Relaxed structures from a DFT study of these cases:
- tetrakis(dimethylamido)hafnium adsorbed on a full inhibitor layer of butylphosphonic acid (bound by BuPO3H2 → PC4H10O3* + ½ H2; 5.9 per nm²) on bare Mo(110)
- the reaction [C4H9O3P]H* + Hf(NMe2)4 → [C4H9O3P]Hf(NMe2)3* + HNMe2 (Hf(NMe2)4 = tetrakis(dimethylamido)hafnium) at a full inhibitor layer of butylphosphonic acid (bound by BuPO3H2 → PC4H10O3* + ½ H2; 5.9 per nm²) on bare Mo(110)
- the reaction Hf(NMe2)4 → Hf(NMe2)3* + NMe2* (Hf(NMe2)4 = tetrakis(dimethylamido)hafnium) at a full inhibitor layer of butylphosphonic acid (bound by BuPO3H2 → PC4H10O3* + ½ H2; 5.9 per nm²) on bare Mo(110)
- the reaction Hf(NMe2)4 → C8H23HfN4* + H* (by C-H scission; Hf(NMe2)4 = tetrakis(dimethylamido)hafnium) at a full inhibitor layer of butylphosphonic acid (bound by BuPO3H2 → PC4H10O3* + ½ H2; 5.9 per nm²) on bare Mo(110)
- tetrakis(dimethylamido)hafnium adsorbed on a full inhibitor layer of butylphosphonic acid (bound by BuPO3H2 → PC4H10O3* + ½ H2; 5.9 per nm²), less one molecule per cell, on bare Mo(110)
- the reaction [C4H9O3P]H* + Hf(NMe2)4 → [C4H9O3P]Hf(NMe2)3* + HNMe2 (Hf(NMe2)4 = tetrakis(dimethylamido)hafnium) at a full inhibitor layer of butylphosphonic acid (bound by BuPO3H2 → PC4H10O3* + ½ H2; 5.9 per nm²), less one molecule per cell, on bare Mo(110)
- the reaction Hf(NMe2)4 → C8H23HfN4* + H* (by C-H scission; Hf(NMe2)4 = tetrakis(dimethylamido)hafnium) at a full inhibitor layer of butylphosphonic acid (bound by BuPO3H2 → PC4H10O3* + ½ H2; 5.9 per nm²), less one molecule per cell, on bare Mo(110)
- the reaction Hf(NMe2)4 → Hf(NMe2)3* + NMe2* (Hf(NMe2)4 = tetrakis(dimethylamido)hafnium) at a full inhibitor layer of butylphosphonic acid (bound by BuPO3H2 → PC4H10O3* + ½ H2; 5.9 per nm²), less one molecule per cell, on bare Mo(110)

They can include metastable forms and reference structures, such as a clean host or a free molecule. Learned potentials proposed many of the starting structures, and made any amorphous part.

A slab (C40H104HfMo88N4O24P8), relaxed in r2SCAN+rVV10 with the first 44 atoms held:
269
Lattice="12.9631 0 0 -6.1003 11.8623 0 0 0 35" pbc="T T F"
Mo 6.482 0 6
Mo 9.15 0.539 6
Mo 11.819 1.078 6
Mo 1.525 1.618 6
Mo 4.194 2.157 6
Mo 6.863 2.696 6
Mo 9.532 3.235 6
Mo -0.762 3.774 6
Mo 1.906 4.314 6
Mo 4.575 4.853 6
Mo 7.244 5.392 6
Mo -3.05 5.931 6
Mo -0.381 6.47 6
Mo 2.288 7.01 6
Mo 4.957 7.549 6
Mo 7.625 8.088 6
Mo -2.669 8.627 6
Mo 0 9.166 6
Mo 2.669 9.706 6
Mo 5.338 10.245 6
Mo -4.957 10.784 6
Mo -2.288 11.323 6
Mo 0 0 8.223
Mo 2.669 0.539 8.223
Mo 5.338 1.078 8.223
Mo 8.007 1.618 8.223
Mo 10.676 2.157 8.223
Mo 0.381 2.696 8.223
Mo 3.05 3.235 8.223
Mo 5.719 3.774 8.223
Mo 8.388 4.314 8.223
Mo -1.906 4.853 8.223
Mo 0.763 5.392 8.223
Mo 3.431 5.931 8.223
Mo 6.1 6.47 8.223
Mo 8.769 7.01 8.223
Mo -1.525 7.549 8.223
Mo 1.144 8.088 8.223
Mo 3.813 8.627 8.223
Mo 6.482 9.166 8.223
Mo -3.813 9.706 8.223
Mo -1.144 10.245 8.223
Mo 1.525 10.784 8.223
Mo 4.194 11.323 8.223
Mo 4.194 2.14 10.449
Mo -0.759 3.765 10.447
Mo 4.564 4.86 10.422
Mo 7.24 5.38 10.436
Mo 2.287 7.014 10.442
Mo 4.948 7.551 10.449
Mo 7.633 8.095 10.436
Mo 6.476 0.003 10.467
Mo 9.167 0.534 10.463
Mo 11.814 1.076 10.47
Mo 1.523 1.607 10.451
Mo 6.875 2.7 10.464
Mo 9.533 3.234 10.464
Mo 1.894 4.311 10.464
Mo 9.917 5.915 10.465
Mo -0.382 6.487 10.47
Mo -2.66 8.624 10.456
Mo -0.002 9.171 10.505
Mo 2.664 9.719 10.468
Mo 5.343 10.243 10.453
Mo -4.955 10.792 10.456
Mo -2.282 11.317 10.457
Mo 5.732 3.818 12.511
Mo 8.786 6.978 12.492
Mo 2.72 0.59 12.594
Mo 5.27 1.107 12.638
Mo 8.025 1.643 12.559
Mo 0.411 2.656 12.63
Mo 2.978 3.284 12.57
Mo -1.91 4.866 12.583
Mo 0.73 5.426 12.607
Mo 3.492 5.908 12.584
Mo 6.013 6.452 12.574
Mo 1.188 8.105 12.646
Mo 3.785 8.601 12.629
Mo 6.561 9.109 12.56
Mo -3.853 9.707 12.618
Mo -1.102 10.252 12.617
Mo 6.872 11.784 12.638
Mo 10.719 2.186 12.663
Mo 8.352 4.316 12.73
Mo -1.601 7.541 12.746
Mo 1.503 10.873 12.688
Mo 4.236 11.295 12.651
O 5.458 2.569 14.381
O 3.265 4.693 14.449
O 6.419 7.791 14.37
O 8.437 5.802 14.481
O -1.352 8.854 14.489
O 7.987 2.762 14.556
O -2.026 6.04 14.6
O 0.506 2.36 14.809
O 1.107 8.417 14.775
O -3.815 9.93 14.801
O 4.233 11.216 14.765
O 2.476 0.63 14.906
H 1.807 1.389 14.927
O 10.917 2.31 14.881
O 0.855 5.358 14.852
O 4.004 8.364 14.863
O 1.721 11.365 14.865
O -5.879 11.453 14.981
P 6.65 2.886 15.298
H 6.997 5.005 15.305
P 9.631 6.163 15.394
H -3.569 8.388 15.43
P -4.438 11.18 15.388
P 2.242 5.207 15.475
H 2.982 7.297 15.513
P 5.405 8.219 15.45
P -0.177 8.809 15.485
H -0.197 4.638 15.625
H 6.137 10.31 15.553
H 0.568 10.792 15.622
H 9.791 1.615 15.736
P -0.756 2.555 15.657
P 3.036 11.45 15.657
O 6.536 4.35 15.881
O -3.548 7.584 16.017
O 2.704 6.549 16.122
O 5.906 9.525 16.136
O -0.718 4.006 16.236
O -0.091 10.227 16.156
O 9.279 0.995 16.342
H 6.576 0.843 16.437
H 9.439 4.102 16.497
H 5.127 6.108 16.497
H -0.798 6.771 16.516
H 1.911 3.153 16.614
H 2.58 9.393 16.704
H 11.911 0.534 16.842
C 6.511 1.881 16.763
C 5.51 7.076 16.819
H 4.365 1.863 16.896
C 2.315 4.126 16.902
C 9.644 5.118 16.854
C -0.388 7.71 16.89
H 6.588 6.964 16.975
C -0.716 1.531 17.134
H 3.389 3.986 17.051
C 2.979 10.344 17.067
H -2.283 5.099 17.19
H 0.648 7.489 17.175
H -3.019 10.873 17.187
C -4.078 11.163 17.156
H 4.022 10.166 17.338
H 0.338 1.442 17.416
H 7.394 2.084 17.37
H 1.987 0.335 17.513
C 5.215 2.108 17.54
H 8.096 9.226 17.683
H 5.133 3.168 17.806
H 7.689 5.41 17.756
H -2.208 8.372 17.858
H 10.414 2.242 18.018
H 0.612 4.825 18.041
C 8.742 5.489 18.033
H 3.777 7.692 17.954
H 7.001 10.549 18.004
H 1.174 11.085 18.013
C 4.845 7.532 18.116
C -1.152 8.229 18.107
C -4.91 10.256 18.053
C 1.679 4.642 18.192
C 11.446 2.054 18.321
H 8.926 6.529 18.325
C 2.203 10.841 18.286
H 5.27 8.493 18.426
H -0.757 9.208 18.4
H 2.133 5.602 18.461
H 5.245 0.214 18.57
H -1.106 3.013 18.653
H 2.662 11.762 18.66
C 5.163 1.278 18.823
H 8.786 3.534 18.921
H 4.639 5.547 18.924
H -1.361 6.265 18.957
H 1.775 8.857 18.983
H 11.122 0.081 19.111
H 1.457 2.68 19.055
C 9.018 4.563 19.217
C 5.043 6.52 19.236
H 4.178 1.409 19.286
C 1.87 3.656 19.34
C -1.024 7.258 19.277
H 7.245 1.468 19.422
H 10.093 4.574 19.433
H 6.116 6.371 19.386
C 2.187 9.789 19.39
C 11.446 1.063 19.48
H 2.943 3.494 19.497
H 0.037 7.143 19.531
C -4.447 10.301 19.502
H -3.394 10.003 19.559
H 3.217 9.559 19.684
H 12.473 0.927 19.843
C 6.248 1.674 19.815
H -4.493 11.335 19.866
H 6.193 2.743 20.039
H 7.65 8.378 20.003
H 9.501 1.572 20.291
H 7.17 4.815 20.332
H -2.872 7.769 20.288
H 0.349 10.437 20.337
H 3.315 7.061 20.434
C 7.662 9.403 20.386
H 6.627 9.756 20.408
H 0.138 4.218 20.519
C 8.246 4.912 20.481
C 4.399 6.957 20.544
C -1.805 7.69 20.509
C 10.541 1.504 20.623
C 1.223 4.129 20.634
C 1.384 10.213 20.61
H 6.159 1.131 20.757
H 8.447 5.94 20.797
H 1.604 5.114 20.919
H 4.791 7.926 20.864
H -1.468 8.668 20.864
H 10.829 2.491 20.994
H 1.805 11.114 21.066
H 8.524 4.25 21.304
H 4.588 6.242 21.346
H -1.686 6.978 21.329
H 1.365 9.429 21.371
H 8.025 9.371 21.415
H 10.579 0.808 21.464
H 1.425 3.444 21.461
H 3.952 4.004 21.49
H -1.555 11.602 21.492
H 2.916 0.4 21.691
H 4.6 2.403 21.877
H -2.895 10.542 21.968
C -2.464 11.544 22.111
H 12.895 0.115 22.182
C 4.387 3.389 22.293
H 5.354 3.849 22.561
H -0.507 2.543 22.716
C 0.257 0.024 23.231
H 2.651 5.217 23.274
H -5.122 11.068 23.286
N 3.504 3.282 23.431
N -2.201 11.829 23.506
H -0.278 10.956 23.566
N 0.839 1.252 23.727
C -0.113 2.343 23.723
H 6.237 11.591 23.818
C 3.191 4.578 23.991
H -1.6 9.87 24.02
H 0.351 3.267 24.08
C -1.249 10.911 24.083
Hf 2.801 1.523 24.203
H 4.101 5.124 24.288
H -0.974 2.129 24.374
H 2.566 4.475 24.884
H -1.084 11.146 25.136
H 4.937 2.214 25.974
N 2.917 1.677 26.222
H 0.959 1.225 26.8
C 4.198 2.078 26.772
C 1.911 1.515 27.247
H 4.129 3.031 27.318
H 4.598 1.327 27.468
H 1.754 2.447 27.812
H 2.195 0.741 27.975

A slab (C32H80Mo88O24P8), relaxed in r2SCAN+rVV10 with the first 44 atoms held:
232
Lattice="12.9631 0 0 -6.1003 11.8623 0 0 0 30" pbc="T T F"
Mo 6.482 0 6
Mo 9.15 0.539 6
Mo 11.819 1.078 6
Mo 1.525 1.618 6
Mo 4.194 2.157 6
Mo 6.863 2.696 6
Mo 9.532 3.235 6
Mo -0.762 3.774 6
Mo 1.906 4.314 6
Mo 4.575 4.853 6
Mo 7.244 5.392 6
Mo -3.05 5.931 6
Mo -0.381 6.47 6
Mo 2.288 7.01 6
Mo 4.957 7.549 6
Mo 7.625 8.088 6
Mo -2.669 8.627 6
Mo 0 9.166 6
Mo 2.669 9.706 6
Mo 5.338 10.245 6
Mo -4.957 10.784 6
Mo -2.288 11.323 6
Mo 0 0 8.223
Mo 2.669 0.539 8.223
Mo 5.338 1.078 8.223
Mo 8.007 1.618 8.223
Mo 10.676 2.157 8.223
Mo 0.381 2.696 8.223
Mo 3.05 3.235 8.223
Mo 5.719 3.774 8.223
Mo 8.388 4.314 8.223
Mo -1.906 4.853 8.223
Mo 0.763 5.392 8.223
Mo 3.431 5.931 8.223
Mo 6.1 6.47 8.223
Mo 8.769 7.01 8.223
Mo -1.525 7.549 8.223
Mo 1.144 8.088 8.223
Mo 3.813 8.627 8.223
Mo 6.482 9.166 8.223
Mo -3.813 9.706 8.223
Mo -1.144 10.245 8.223
Mo 1.525 10.784 8.223
Mo 4.194 11.323 8.223
Mo 4.193 2.14 10.45
Mo -0.759 3.766 10.447
Mo 4.564 4.859 10.423
Mo 7.239 5.38 10.436
Mo 2.288 7.015 10.443
Mo 7.633 8.094 10.436
Mo 6.477 0.003 10.466
Mo 9.167 0.534 10.464
Mo 11.813 1.076 10.471
Mo 1.523 1.607 10.45
Mo 6.875 2.701 10.463
Mo 9.533 3.235 10.463
Mo 1.894 4.311 10.465
Mo 9.917 5.915 10.463
Mo -0.382 6.486 10.47
Mo 4.948 7.55 10.451
Mo -2.66 8.624 10.455
Mo -0.002 9.171 10.506
Mo 2.664 9.719 10.469
Mo 5.343 10.244 10.453
Mo -4.955 10.792 10.455
Mo -2.282 11.317 10.457
Mo 5.732 3.818 12.512
Mo 8.784 6.976 12.49
Mo 2.719 0.588 12.594
Mo 5.273 1.106 12.637
Mo 8.025 1.642 12.558
Mo 0.411 2.654 12.627
Mo 2.978 3.284 12.571
Mo -1.91 4.867 12.582
Mo 0.73 5.426 12.607
Mo 3.492 5.905 12.587
Mo 6.013 6.452 12.576
Mo 1.189 8.107 12.647
Mo 3.784 8.602 12.631
Mo 6.561 9.111 12.558
Mo -3.853 9.707 12.615
Mo -1.104 10.252 12.616
Mo 6.871 11.784 12.638
Mo 10.717 2.188 12.661
Mo 8.351 4.317 12.729
Mo -1.602 7.541 12.745
Mo 1.504 10.874 12.69
Mo 4.234 11.295 12.655
O 5.463 2.564 14.377
O 6.42 7.806 14.368
O 3.259 4.685 14.457
O 8.432 5.8 14.48
O -1.356 8.854 14.487
O 7.989 2.748 14.563
O -2.03 6.04 14.597
O 0.504 2.355 14.805
O 1.104 8.419 14.774
O -3.821 9.92 14.798
O 4.231 11.223 14.772
O 2.47 0.621 14.905
H 1.801 1.381 14.926
O 10.914 2.306 14.874
O 0.849 5.356 14.851
O 4.003 8.373 14.864
O 1.719 11.361 14.868
O -5.883 11.445 14.979
P 6.652 2.871 15.302
H 6.994 4.99 15.31
P 9.626 6.158 15.392
H -3.579 8.382 15.433
P -4.443 11.17 15.386
P 2.235 5.208 15.477
H 2.975 7.299 15.505
P 5.405 8.224 15.45
P -0.181 8.81 15.484
H -0.202 4.63 15.623
H 6.133 10.311 15.568
H 0.567 10.791 15.623
H 9.773 1.623 15.738
P -0.759 2.547 15.651
P 3.032 11.455 15.662
O 6.539 4.334 15.89
O -3.555 7.577 16.019
O 2.698 6.554 16.116
O 5.902 9.525 16.15
O -0.72 3.996 16.234
O -0.096 10.227 16.155
O 9.266 1.004 16.346
H 6.581 0.826 16.439
H 9.448 4.09 16.479
H 5.126 6.103 16.458
H -0.796 6.769 16.508
H 1.891 3.168 16.641
H 4.331 1.844 16.726
H 2.579 9.404 16.719
H 11.903 0.523 16.827
C 6.477 1.86 16.763
C 9.644 5.105 16.845
C 5.508 7.064 16.801
C 2.293 4.144 16.919
C -0.393 7.71 16.886
H 6.585 6.947 16.96
C -0.714 1.515 17.122
H 3.365 4.004 17.082
C 2.975 10.357 17.079
H -2.284 5.092 17.183
H 0.642 7.493 17.176
H -3.015 10.867 17.174
C -4.074 11.157 17.152
H 0.341 1.417 17.392
C 5.125 2.061 17.447
H 7.316 2.081 17.424
H 4.017 10.181 17.356
H 1.998 0.332 17.5
H 5.023 3.111 17.74
H 7.684 5.38 17.741
H 8.102 9.228 17.715
H -2.221 8.365 17.843
H 3.777 7.699 17.928
H 10.43 2.218 18.042
H 0.578 4.867 18.017
C 8.735 5.457 18.024
H 7.018 10.56 18.041
H 1.161 11.094 18.013
C 4.834 7.49 18.104
C -1.167 8.222 18.099
C -4.894 10.263 18.073
C 1.641 4.682 18.191
C 11.467 2.032 18.325
H 8.916 6.493 18.334
C 2.19 10.857 18.292
H 5.126 0.139 18.42
H -0.775 9.2 18.401
H 2.093 5.644 18.452
H 5.289 8.418 18.467
C 4.951 1.188 18.689
H -1.08 2.99 18.655
H 2.64 11.783 18.666
H 4.552 5.471 18.777
H 8.803 3.485 18.872
H -1.365 6.249 18.928
H 3.907 1.251 19.014
H 1.762 8.874 18.992
H 11.117 0.066 19.113
H 1.409 2.73 19.068
C 9.01 4.513 19.194
C 4.964 6.41 19.169
C -1.046 7.243 19.263
C 1.797 3.715 19.36
H 10.08 4.54 19.43
H 6.026 6.224 19.352
C 2.171 9.808 19.398
C 11.495 1.031 19.475
H 0.012 7.139 19.533
C -4.397 10.324 19.512
H 6.914 1.484 19.591
H 2.863 3.569 19.574
H -3.352 9.996 19.551
H 3.2 9.579 19.698
H -0.429 0.854 19.778
C 5.857 1.6 19.842
H -4.402 11.365 19.857
H 5.691 2.65 20.104
H 7.673 8.433 20.086
H -2.918 7.711 20.248
H 7.137 4.677 20.277
H 3.205 6.949 20.317
H 0.324 10.447 20.33
H 9.624 1.619 20.399
H 0.007 4.322 20.42
C 8.205 4.819 20.447
C 7.71 9.469 20.437
C 4.273 6.776 20.474
C -1.853 7.65 20.486
H 6.682 9.84 20.464
C 1.076 4.195 20.612
C 1.36 10.238 20.611
H 5.668 0.999 20.734
C 10.674 1.487 20.673
H 8.357 5.851 20.774
H 1.465 5.162 20.941
H 4.694 7.693 20.895
H -1.54 8.63 20.856
H 11.036 2.446 21.055
H 1.77 11.148 21.055
H 4.378 5.986 21.221
H 8.496 4.162 21.27
H -1.735 6.932 21.301
H 1.187 3.492 21.439
H 1.348 9.463 21.381
H 10.718 0.764 21.49
H 8.093 9.463 21.46
